Relaxed structures from a DFT study of the reaction N-SiCl3* + H → N-SiCl2* + HCl (ligand's removal by a hydrogen atom; following N-H* + SiCl4 → N-SiCl3* + HCl; the grafted Si is bonded to one NH of the surface) on β-Si3N4(0001) with 6.0 NH2 and 6.0 NH per nm²

They can include metastable forms and reference structures, such as a clean host or a free molecule. Learned potentials proposed many of the starting structures, and made any amorphous part.

A slab (Cl2H44N69Si46, net moment 1 μB), relaxed in r2SCAN+rVV10 with the first 60 atoms held:
161
Lattice="13.1581 0 0 -6.5791 11.3953 0 0 0 25" pbc="T T F"
H 10.907 0.976 6
H 6.859 1.361 6
H 1.971 1.461 6
H 4.328 4.775 6
H 0.28 5.159 6
H 8.55 5.26 6
H -2.251 8.573 6
H 6.859 8.958 6
H 1.971 9.058 6
H 4.546 1.866 6.36
H -0.657 2.727 6.36
H 9.268 3.005 6.359
H -2.033 5.664 6.36
H 5.922 6.525 6.36
H 2.69 6.803 6.359
H 4.546 9.463 6.36
H -0.657 10.323 6.36
H -3.89 10.602 6.359
N 8.772 0 7.197
Si 10.487 0.212 7.197
Si 7.731 1.378 7.197
Si 1.52 2.207 7.197
N -0.203 2.392 7.197
N 4.609 2.426 7.197
N 8.752 2.779 7.197
N 2.193 3.798 7.197
Si 3.908 4.011 7.197
Si 1.152 5.177 7.197
Si 8.099 6.006 7.197
N -1.97 6.225 7.197
N 6.376 6.19 7.197
N 2.173 6.577 7.197
N -4.386 7.597 7.197
Si -2.672 7.809 7.197
Si 7.731 8.975 7.197
Si 1.52 9.804 7.197
N -0.203 9.989 7.197
N 4.609 10.023 7.197
N -4.406 10.375 7.197
N 4.386 0 8.649
N 10.985 1.02 8.649
N 1.97 1.372 8.649
N 6.782 1.406 8.649
Si 5.059 1.591 8.649
Si -1.152 2.42 8.649
Si 9.251 3.586 8.649
N -2.193 3.798 8.649
N 4.406 4.818 8.649
N 0.203 5.205 8.649
N 8.549 5.171 8.649
Si -1.52 5.39 8.649
Si 5.427 6.218 8.649
Si 2.672 7.384 8.649
N 4.386 7.597 8.649
N -2.173 8.617 8.649
N 1.97 8.969 8.649
N 6.782 9.003 8.649
Si 5.059 9.188 8.649
Si -1.152 10.017 8.649
Si -3.908 11.183 8.649
N 8.771 -0.001 10.136
Si 10.493 0.201 10.104
Si 7.738 1.392 10.104
Si 1.505 2.208 10.102
N -0.22 2.392 10.095
N 4.619 2.414 10.096
N 8.76 2.792 10.095
N 2.193 3.799 10.13
Si 3.914 3.999 10.102
Si 1.158 5.188 10.102
Si 8.086 6.006 10.103
N -1.961 6.212 10.095
N 6.361 6.19 10.094
N 2.183 6.589 10.095
N -4.386 7.597 10.13
Si -2.665 7.798 10.102
Si 7.739 8.987 10.103
Si 1.504 9.805 10.098
N -0.219 9.989 10.093
N 4.616 10.01 10.097
N -4.4 10.39 10.095
N 4.383 0.003 11.645
N 10.988 1.003 11.558
N 1.952 1.379 11.556
N 6.797 1.419 11.56
Si 5.077 1.588 11.558
Si -1.164 2.41 11.557
Si 9.246 3.602 11.558
N -2.193 3.8 11.648
N 4.41 4.803 11.556
N 0.217 5.225 11.558
N 8.532 5.176 11.557
Si -1.505 5.387 11.557
Si 5.421 6.205 11.557
Si 2.675 7.397 11.552
N -2.169 8.601 11.556
N 1.951 8.969 11.553
N 6.797 9.016 11.558
Si 5.079 9.185 11.557
Si -1.17 10.009 11.551
Si -3.915 11.201 11.557
N 4.39 7.597 11.651
N -0.154 2.428 12.935
N 4.568 2.453 12.941
N 8.753 2.725 12.939
N 6.425 6.218 12.938
N -2.016 6.254 12.937
N 2.191 6.519 12.946
N -0.159 10.031 12.925
N 4.561 10.055 12.935
N -4.407 10.326 12.939
Si 10.482 0.236 13.029
Si 7.719 1.369 13.03
Si 1.539 2.211 13.021
Si 3.901 4.023 13.02
Si 1.142 5.158 13.022
Si 8.121 6.008 13.022
Si -2.68 7.827 13.023
Si 7.724 8.962 13.024
Si 1.529 9.824 12.995
N 8.773 0 13.201
N 2.196 3.801 13.179
N -4.385 7.599 13.183
H 4.157 1.821 13.627
H 9.504 2.686 13.628
H -0.498 3.097 13.623
H -2.422 5.623 13.626
H 2.985 6.402 13.58
H 6.083 6.893 13.62
H -3.655 10.289 13.626
H -0.504 10.696 13.617
H 4.258 9.425 13.671
H 1.794 7.899 14.24
N 10.92 1.147 14.424
N 6.725 1.288 14.436
N 2.1 1.383 14.429
N 4.33 4.94 14.419
N 0.148 5.103 14.43
N 8.682 5.179 14.428
N -2.236 8.728 14.428
N 1.968 8.9 14.402
N 6.727 8.889 14.432
H 11.901 1.356 14.543
H 1.784 0.435 14.574
H 6.062 2.03 14.603
H 8.37 4.231 14.578
H 5.307 5.149 14.568
H -0.512 5.857 14.561
H -1.255 8.914 14.577
H 6.097 9.654 14.625
H 10.519 0.803 15.286
H 7.199 1.005 15.282
H 2.049 1.923 15.282
H 3.877 4.654 15.275
H 0.652 4.918 15.286
H 8.654 5.718 15.282
H -2.678 8.419 15.283
H 7.203 8.595 15.273
Si 1.974 9.432 15.998
Cl 3.894 9.806 16.728
Cl 1.189 7.934 17.194

A slab (Cl2H44N69Si46, net moment 1 μB), relaxed in r2SCAN+rVV10 with the first 60 atoms held:
161
Lattice="13.1581 0 0 -6.5791 11.3953 0 0 0 25" pbc="T T F"
H 10.907 0.976 6
H 6.859 1.361 6
H 1.971 1.461 6
H 4.328 4.775 6
H 0.28 5.159 6
H 8.55 5.26 6
H -2.251 8.573 6
H 6.859 8.958 6
H 1.971 9.058 6
H 4.546 1.866 6.36
H -0.657 2.727 6.36
H 9.268 3.005 6.359
H -2.033 5.664 6.36
H 5.922 6.525 6.36
H 2.69 6.803 6.359
H 4.546 9.463 6.36
H -0.657 10.323 6.36
H -3.89 10.602 6.359
N 8.772 0 7.197
Si 10.487 0.212 7.197
Si 7.731 1.378 7.197
Si 1.52 2.207 7.197
N -0.203 2.392 7.197
N 4.609 2.426 7.197
N 8.752 2.779 7.197
N 2.193 3.798 7.197
Si 3.908 4.011 7.197
Si 1.152 5.177 7.197
Si 8.099 6.006 7.197
N -1.97 6.225 7.197
N 6.376 6.19 7.197
N 2.173 6.577 7.197
N -4.386 7.597 7.197
Si -2.672 7.809 7.197
Si 7.731 8.975 7.197
Si 1.52 9.804 7.197
N -0.203 9.989 7.197
N 4.609 10.023 7.197
N -4.406 10.375 7.197
N 4.386 0 8.649
N 10.985 1.02 8.649
N 1.97 1.372 8.649
N 6.782 1.406 8.649
Si 5.059 1.591 8.649
Si -1.152 2.42 8.649
Si 9.251 3.586 8.649
N -2.193 3.798 8.649
N 4.406 4.818 8.649
N 0.203 5.205 8.649
N 8.549 5.171 8.649
Si -1.52 5.39 8.649
Si 5.427 6.218 8.649
Si 2.672 7.384 8.649
N 4.386 7.597 8.649
N -2.173 8.617 8.649
N 1.97 8.969 8.649
N 6.782 9.003 8.649
Si 5.059 9.188 8.649
Si -1.152 10.017 8.649
Si -3.908 11.183 8.649
Si 10.491 0.203 10.103
Si 7.737 1.391 10.104
Si 1.505 2.208 10.103
N -0.22 2.392 10.096
N 4.619 2.414 10.095
N 8.76 2.792 10.095
N 2.192 3.799 10.13
Si 3.914 3.998 10.102
Si 1.158 5.189 10.103
Si 8.086 6.006 10.102
N -1.961 6.212 10.095
N 6.361 6.19 10.094
N 2.182 6.591 10.096
N -4.384 7.596 10.128
Si -2.664 7.797 10.102
Si 7.741 8.985 10.1
Si 1.504 9.804 10.101
N -0.22 9.987 10.095
N 4.616 10.011 10.095
N -4.4 10.39 10.095
N 2.191 11.393 10.133
Si 5.082 9.184 11.549
N 4.382 0.003 11.646
N 10.981 1.007 11.557
N 1.95 1.379 11.557
N 6.797 1.418 11.558
Si 5.078 1.588 11.558
Si -1.165 2.408 11.559
Si 9.246 3.601 11.557
N 4.408 4.803 11.555
N 0.216 5.223 11.558
N 8.532 5.175 11.556
Si -1.506 5.387 11.558
Si 5.419 6.204 11.556
Si 2.672 7.399 11.554
N -2.171 8.601 11.557
N 1.948 8.97 11.561
N 6.799 9.009 11.554
Si -1.171 10.008 11.552
Si -3.915 11.202 11.556
N -2.193 3.799 11.65
N 4.389 7.598 11.652
N -0.158 2.416 12.94
N 4.568 2.455 12.938
N 8.75 2.724 12.937
N 6.425 6.216 12.937
N -2.018 6.254 12.937
N 2.19 6.516 12.946
N -0.164 10.03 12.93
N 4.583 10.068 12.922
N -4.41 10.326 12.938
Si 10.48 0.236 13.028
Si 7.717 1.366 13.031
Si 1.537 2.208 13.023
Si 3.899 4.022 13.019
Si 1.141 5.155 13.022
Si 8.12 6.006 13.022
Si -2.681 7.827 13.024
Si 7.725 8.96 13.02
Si 1.523 9.826 13.007
N 2.194 3.799 13.179
N -4.387 7.597 13.185
N 2.196 11.394 13.195
H 4.166 1.823 13.629
H 9.495 2.699 13.631
H -0.505 3.078 13.633
H -2.424 5.621 13.626
H 2.987 6.39 13.576
H 6.073 6.879 13.626
H -3.657 10.288 13.625
H -0.511 10.692 13.624
H 4.374 9.443 13.691
H 1.796 7.89 14.215
N 10.909 1.116 14.443
N 6.723 1.288 14.43
N 2.102 1.384 14.43
N 4.327 4.942 14.416
N 0.146 5.102 14.43
N 8.678 5.176 14.429
N -2.24 8.729 14.428
N 1.912 8.892 14.425
N 6.728 8.901 14.436
H 1.792 0.436 14.581
H 11.88 1.322 14.62
H 6.066 2.032 14.607
H 8.357 4.232 14.583
H 5.302 5.142 14.58
H -0.516 5.854 14.555
H -1.261 8.922 14.583
H 6.163 9.711 14.65
H 10.41 0.868 15.287
H 7.175 0.964 15.273
H 2.067 1.926 15.282
H 3.846 4.696 15.269
H 0.654 4.925 15.286
H 8.654 5.718 15.281
H -2.692 8.43 15.281
H 7.213 8.584 15.265
Si 2.723 9.219 15.86
Cl 1.879 10.789 16.943
Cl 2.636 7.515 17.037

A slab (Cl2H44N69Si46, net moment 1 μB), relaxed in r2SCAN+rVV10 with the first 60 atoms held:
161
Lattice="13.1581 0 0 -6.5791 11.3953 0 0 0 25" pbc="T T F"
H 10.907 0.976 6
H 6.859 1.361 6
H 1.971 1.461 6
H 4.328 4.775 6
H 0.28 5.159 6
H 8.55 5.26 6
H -2.251 8.573 6
H 6.859 8.958 6
H 1.971 9.058 6
H 4.546 1.866 6.36
H -0.657 2.727 6.36
H 9.268 3.005 6.359
H -2.033 5.664 6.36
H 5.922 6.525 6.36
H 2.69 6.803 6.359
H 4.546 9.463 6.36
H -0.657 10.323 6.36
H -3.89 10.602 6.359
N 8.772 0 7.197
Si 10.487 0.212 7.197
Si 7.731 1.378 7.197
Si 1.52 2.207 7.197
N -0.203 2.392 7.197
N 4.609 2.426 7.197
N 8.752 2.779 7.197
N 2.193 3.798 7.197
Si 3.908 4.011 7.197
Si 1.152 5.177 7.197
Si 8.099 6.006 7.197
N -1.97 6.225 7.197
N 6.376 6.19 7.197
N 2.173 6.577 7.197
N -4.386 7.597 7.197
Si -2.672 7.809 7.197
Si 7.731 8.975 7.197
Si 1.52 9.804 7.197
N -0.203 9.989 7.197
N 4.609 10.023 7.197
N -4.406 10.375 7.197
N 4.386 0 8.649
N 10.985 1.02 8.649
N 1.97 1.372 8.649
N 6.782 1.406 8.649
Si 5.059 1.591 8.649
Si -1.152 2.42 8.649
Si 9.251 3.586 8.649
N -2.193 3.798 8.649
N 4.406 4.818 8.649
N 0.203 5.205 8.649
N 8.549 5.171 8.649
Si -1.52 5.39 8.649
Si 5.427 6.218 8.649
Si 2.672 7.384 8.649
N 4.386 7.597 8.649
N -2.173 8.617 8.649
N 1.97 8.969 8.649
N 6.782 9.003 8.649
Si 5.059 9.188 8.649
Si -1.152 10.017 8.649
Si -3.908 11.183 8.649
Si 10.493 0.201 10.104
Si 7.738 1.391 10.104
Si 1.505 2.208 10.103
N -0.22 2.393 10.096
N 4.617 2.414 10.095
N 8.761 2.792 10.095
N 2.192 3.799 10.13
Si 3.914 3.998 10.102
Si 1.157 5.188 10.103
Si 8.087 6.007 10.102
N -1.961 6.212 10.095
N 6.362 6.189 10.093
N 2.183 6.588 10.093
N -4.386 7.598 10.13
Si -2.665 7.798 10.103
Si 7.738 8.988 10.103
Si 1.504 9.804 10.1
N -0.22 9.988 10.095
N 4.615 10.009 10.096
N -4.4 10.391 10.095
N 2.192 11.393 10.133
Si 2.678 7.396 11.547
N 4.381 0.004 11.644
N 10.99 1.001 11.558
N 1.951 1.38 11.557
N 6.795 1.422 11.558
Si 5.076 1.588 11.557
Si -1.164 2.408 11.559
Si 9.247 3.603 11.558
N -2.192 3.8 11.649
N 4.412 4.8 11.556
N 0.218 5.23 11.561
N 8.533 5.176 11.556
Si -1.505 5.388 11.559
Si 5.422 6.202 11.555
N 4.392 7.596 11.645
N -2.169 8.601 11.557
N 1.945 8.965 11.56
N 6.796 9.017 11.557
Si 5.078 9.184 11.556
Si -1.171 10.01 11.552
Si -3.916 11.202 11.557
N -0.155 2.427 12.937
N 4.57 2.45 12.942
N 8.753 2.727 12.939
N 6.425 6.217 12.937
N -2.019 6.255 12.938
N 2.21 6.513 12.946
N -0.166 10.039 12.932
N 4.554 10.049 12.934
N -4.409 10.326 12.938
Si 10.476 0.232 13.027
Si 7.719 1.371 13.027
Si 1.538 2.212 13.023
Si 3.904 4.019 13.02
Si 1.146 5.159 13.023
Si 8.12 6.007 13.022
Si -2.683 7.829 13.023
Si 7.723 8.962 13.022
Si 1.523 9.83 13
N 8.77 0.003 13.18
N 2.198 3.801 13.179
N -4.388 7.599 13.182
H 4.159 1.819 13.629
H 9.504 2.687 13.627
H -0.501 3.09 13.629
H -2.432 5.623 13.623
H 3.02 6.362 13.556
H 6.08 6.89 13.621
H -3.655 10.287 13.624
H -0.507 10.719 13.612
H 4.236 9.42 13.666
H 1.917 7.876 14.095
N 10.915 1.129 14.428
N 6.735 1.285 14.44
N 2.102 1.385 14.429
N 4.331 4.941 14.415
N 0.151 5.115 14.43
N 8.682 5.18 14.428
N -2.25 8.733 14.428
N 1.97 8.873 14.392
N 6.723 8.895 14.431
H -0.526 5.857 14.539
H 1.788 0.437 14.576
H 11.893 1.338 14.568
H 6.07 2.025 14.606
H 8.372 4.231 14.577
H 5.304 5.153 14.577
H -1.276 8.946 14.585
H 6.104 9.673 14.608
H 10.476 0.808 15.28
H 7.233 1.033 15.284
H 2.057 1.925 15.282
H 3.851 4.698 15.269
H 0.657 4.961 15.292
H 8.65 5.719 15.282
H -2.698 8.431 15.282
H 7.211 8.626 15.274
Si 1.561 9.039 16.018
Cl 2.413 10.738 16.87
Cl 2.284 7.38 17.033

A slab (Cl2H44N69Si46, net moment 1 μB), relaxed in r2SCAN+rVV10 with the first 60 atoms held:
161
Lattice="13.1581 0 0 -6.5791 11.3953 0 0 0 25" pbc="T T F"
H 10.907 0.976 6
H 6.859 1.361 6
H 1.971 1.461 6
H 4.328 4.775 6
H 0.28 5.159 6
H 8.55 5.26 6
H -2.251 8.573 6
H 6.859 8.958 6
H 1.971 9.058 6
H 4.546 1.866 6.36
H -0.657 2.727 6.36
H 9.268 3.005 6.359
H -2.033 5.664 6.36
H 5.922 6.525 6.36
H 2.69 6.803 6.359
H 4.546 9.463 6.36
H -0.657 10.323 6.36
H -3.89 10.602 6.359
N 8.772 0 7.197
Si 10.487 0.212 7.197
Si 7.731 1.378 7.197
Si 1.52 2.207 7.197
N -0.203 2.392 7.197
N 4.609 2.426 7.197
N 8.752 2.779 7.197
N 2.193 3.798 7.197
Si 3.908 4.011 7.197
Si 1.152 5.177 7.197
Si 8.099 6.006 7.197
N -1.97 6.225 7.197
N 6.376 6.19 7.197
N 2.173 6.577 7.197
N -4.386 7.597 7.197
Si -2.672 7.809 7.197
Si 7.731 8.975 7.197
Si 1.52 9.804 7.197
N -0.203 9.989 7.197
N 4.609 10.023 7.197
N -4.406 10.375 7.197
N 4.386 0 8.649
N 10.985 1.02 8.649
N 1.97 1.372 8.649
N 6.782 1.406 8.649
Si 5.059 1.591 8.649
Si -1.152 2.42 8.649
Si 9.251 3.586 8.649
N -2.193 3.798 8.649
N 4.406 4.818 8.649
N 0.203 5.205 8.649
N 8.549 5.171 8.649
Si -1.52 5.39 8.649
Si 5.427 6.218 8.649
Si 2.672 7.384 8.649
N 4.386 7.597 8.649
N -2.173 8.617 8.649
N 1.97 8.969 8.649
N 6.782 9.003 8.649
Si 5.059 9.188 8.649
Si -1.152 10.017 8.649
Si -3.908 11.183 8.649
Si 10.493 0.201 10.104
Si 7.738 1.391 10.104
Si 1.505 2.208 10.102
N -0.22 2.392 10.095
N 4.619 2.414 10.096
N 8.76 2.792 10.095
N 2.193 3.799 10.13
Si 3.914 3.999 10.102
Si 1.158 5.188 10.102
Si 8.086 6.006 10.103
N -1.962 6.212 10.094
N 6.361 6.19 10.094
N 2.183 6.59 10.095
N -4.386 7.597 10.13
Si -2.665 7.798 10.102
Si 7.738 8.987 10.103
Si 1.504 9.805 10.099
N -0.219 9.989 10.094
N 4.616 10.009 10.097
N -4.4 10.39 10.095
N 2.192 11.394 10.136
N 4.383 0.003 11.645
N 10.988 1.003 11.557
N 1.952 1.379 11.556
N 6.797 1.419 11.56
Si 5.077 1.588 11.558
Si -1.164 2.41 11.557
Si 9.246 3.602 11.558
N -2.193 3.8 11.648
N 4.411 4.802 11.556
N 0.216 5.225 11.557
N 8.532 5.175 11.556
Si -1.506 5.387 11.557
Si 5.421 6.205 11.557
Si 2.675 7.397 11.551
N -2.169 8.601 11.556
N 1.949 8.969 11.555
N 6.796 9.016 11.558
Si 5.079 9.185 11.557
Si -1.169 10.009 11.552
Si -3.915 11.201 11.557
N 4.39 7.597 11.65
N -0.153 2.429 12.933
N 4.569 2.453 12.941
N 8.753 2.725 12.939
N 6.425 6.217 12.938
N -2.017 6.254 12.937
N 2.193 6.516 12.945
N -0.159 10.034 12.927
N 4.561 10.056 12.936
N -4.408 10.325 12.938
Si 10.482 0.237 13.029
Si 7.72 1.369 13.03
Si 1.539 2.21 13.021
Si 3.902 4.022 13.02
Si 1.142 5.155 13.021
Si 8.12 6.008 13.022
Si -2.681 7.828 13.022
Si 7.724 8.962 13.024
Si 1.529 9.825 12.999
N 8.774 0 13.202
N 2.197 3.8 13.178
N -4.386 7.599 13.182
H 4.156 1.821 13.627
H 9.506 2.684 13.626
H -0.496 3.1 13.622
H -2.426 5.622 13.625
H 2.99 6.392 13.576
H 6.082 6.892 13.621
H -3.656 10.288 13.626
H -0.502 10.705 13.615
H 4.258 9.426 13.672
H 1.805 7.882 14.197
N 10.921 1.155 14.419
N 6.725 1.289 14.436
N 2.1 1.383 14.428
N 4.329 4.941 14.419
N 0.146 5.101 14.428
N 8.683 5.179 14.428
N -2.237 8.731 14.426
N 1.965 8.881 14.396
N 6.726 8.889 14.432
H 11.901 1.367 14.535
H 1.784 0.435 14.573
H 6.062 2.031 14.6
H 8.373 4.23 14.577
H 5.305 5.15 14.571
H -0.516 5.854 14.553
H -1.257 8.928 14.567
H 6.098 9.654 14.625
H 10.523 0.81 15.282
H 7.203 1.017 15.284
H 2.047 1.922 15.281
H 3.87 4.663 15.274
H 0.654 4.93 15.285
H 8.654 5.717 15.282
H -2.673 8.421 15.283
H 7.203 8.596 15.273
Si 1.978 9.323 16.018
Cl 3.873 9.879 16.698
Cl 1.438 7.664 17.136

A slab (Cl2H44N69Si46, net moment 1 μB), relaxed in r2SCAN+rVV10 with the first 60 atoms held:
161
Lattice="13.1581 0 0 -6.5791 11.3953 0 0 0 25" pbc="T T F"
H 10.907 0.976 6
H 6.859 1.361 6
H 1.971 1.461 6
H 4.328 4.775 6
H 0.28 5.159 6
H 8.55 5.26 6
H -2.251 8.573 6
H 6.859 8.958 6
H 1.971 9.058 6
H 4.546 1.866 6.36
H -0.657 2.727 6.36
H 9.268 3.005 6.359
H -2.033 5.664 6.36
H 5.922 6.525 6.36
H 2.69 6.803 6.359
H 4.546 9.463 6.36
H -0.657 10.323 6.36
H -3.89 10.602 6.359
N 8.772 0 7.197
Si 10.487 0.212 7.197
Si 7.731 1.378 7.197
Si 1.52 2.207 7.197
N -0.203 2.392 7.197
N 4.609 2.426 7.197
N 8.752 2.779 7.197
N 2.193 3.798 7.197
Si 3.908 4.011 7.197
Si 1.152 5.177 7.197
Si 8.099 6.006 7.197
N -1.97 6.225 7.197
N 6.376 6.19 7.197
N 2.173 6.577 7.197
N -4.386 7.597 7.197
Si -2.672 7.809 7.197
Si 7.731 8.975 7.197
Si 1.52 9.804 7.197
N -0.203 9.989 7.197
N 4.609 10.023 7.197
N -4.406 10.375 7.197
N 4.386 0 8.649
N 10.985 1.02 8.649
N 1.97 1.372 8.649
N 6.782 1.406 8.649
Si 5.059 1.591 8.649
Si -1.152 2.42 8.649
Si 9.251 3.586 8.649
N -2.193 3.798 8.649
N 4.406 4.818 8.649
N 0.203 5.205 8.649
N 8.549 5.171 8.649
Si -1.52 5.39 8.649
Si 5.427 6.218 8.649
Si 2.672 7.384 8.649
N 4.386 7.597 8.649
N -2.173 8.617 8.649
N 1.97 8.969 8.649
N 6.782 9.003 8.649
Si 5.059 9.188 8.649
Si -1.152 10.017 8.649
Si -3.908 11.183 8.649
Si 10.491 0.203 10.103
Si 7.737 1.391 10.104
Si 1.505 2.208 10.103
N -0.22 2.392 10.096
N 4.619 2.414 10.095
N 8.76 2.792 10.095
N 2.192 3.799 10.13
Si 3.914 3.998 10.102
Si 1.158 5.188 10.103
Si 8.086 6.006 10.102
N -1.961 6.212 10.095
N 6.361 6.19 10.094
N 2.182 6.591 10.096
N -4.384 7.596 10.129
Si -2.664 7.797 10.102
Si 7.741 8.985 10.101
Si 1.504 9.804 10.101
N -0.22 9.987 10.095
N 4.616 10.011 10.095
N -4.4 10.39 10.095
N 2.191 11.393 10.133
Si 5.082 9.184 11.55
N 4.382 0.003 11.646
N 10.982 1.006 11.557
N 1.95 1.379 11.557
N 6.797 1.418 11.558
Si 5.078 1.588 11.558
Si -1.165 2.408 11.559
Si 9.246 3.601 11.557
N 4.408 4.803 11.555
N 0.216 5.223 11.558
N 8.532 5.175 11.556
Si -1.506 5.387 11.558
Si 5.419 6.204 11.556
Si 2.673 7.399 11.554
N -2.17 8.601 11.556
N 1.948 8.97 11.561
N 6.799 9.009 11.554
Si -1.171 10.008 11.552
Si -3.915 11.202 11.556
N -2.193 3.799 11.65
N 4.39 7.598 11.653
N -0.158 2.417 12.94
N 4.568 2.455 12.938
N 8.75 2.724 12.937
N 6.425 6.216 12.937
N -2.017 6.254 12.937
N 2.191 6.516 12.946
N -0.164 10.03 12.93
N 4.582 10.067 12.923
N -4.41 10.326 12.938
Si 10.48 0.236 13.028
Si 7.718 1.366 13.03
Si 1.537 2.208 13.023
Si 3.899 4.022 13.019
Si 1.141 5.155 13.022
Si 8.12 6.006 13.022
Si -2.681 7.827 13.024
Si 7.725 8.961 13.02
Si 1.523 9.826 13.007
N 2.194 3.799 13.179
N -4.387 7.597 13.184
N 2.196 11.394 13.195
H 4.166 1.823 13.629
H 9.497 2.697 13.631
H -0.505 3.079 13.633
H -2.424 5.621 13.626
H 2.989 6.388 13.574
H 6.074 6.88 13.626
H -3.657 10.288 13.624
H -0.511 10.693 13.623
H 4.368 9.441 13.69
H 1.799 7.886 14.201
N 10.91 1.116 14.443
N 6.723 1.288 14.43
N 2.102 1.384 14.43
N 4.326 4.943 14.416
N 0.146 5.102 14.43
N 8.679 5.177 14.429
N -2.24 8.729 14.428
N 1.91 8.888 14.421
N 6.729 8.9 14.437
H 1.792 0.435 14.58
H 11.881 1.324 14.617
H 6.066 2.032 14.606
H 8.358 4.232 14.582
H 5.302 5.143 14.579
H -0.516 5.856 14.554
H -1.26 8.921 14.583
H 6.163 9.708 14.652
H 10.413 0.868 15.287
H 7.176 0.964 15.273
H 2.065 1.925 15.282
H 3.847 4.696 15.27
H 0.656 4.93 15.286
H 8.655 5.718 15.281
H -2.691 8.43 15.281
H 7.219 8.585 15.263
Si 2.703 9.195 15.87
Cl 1.876 10.785 16.936
Cl 2.555 7.493 17.043
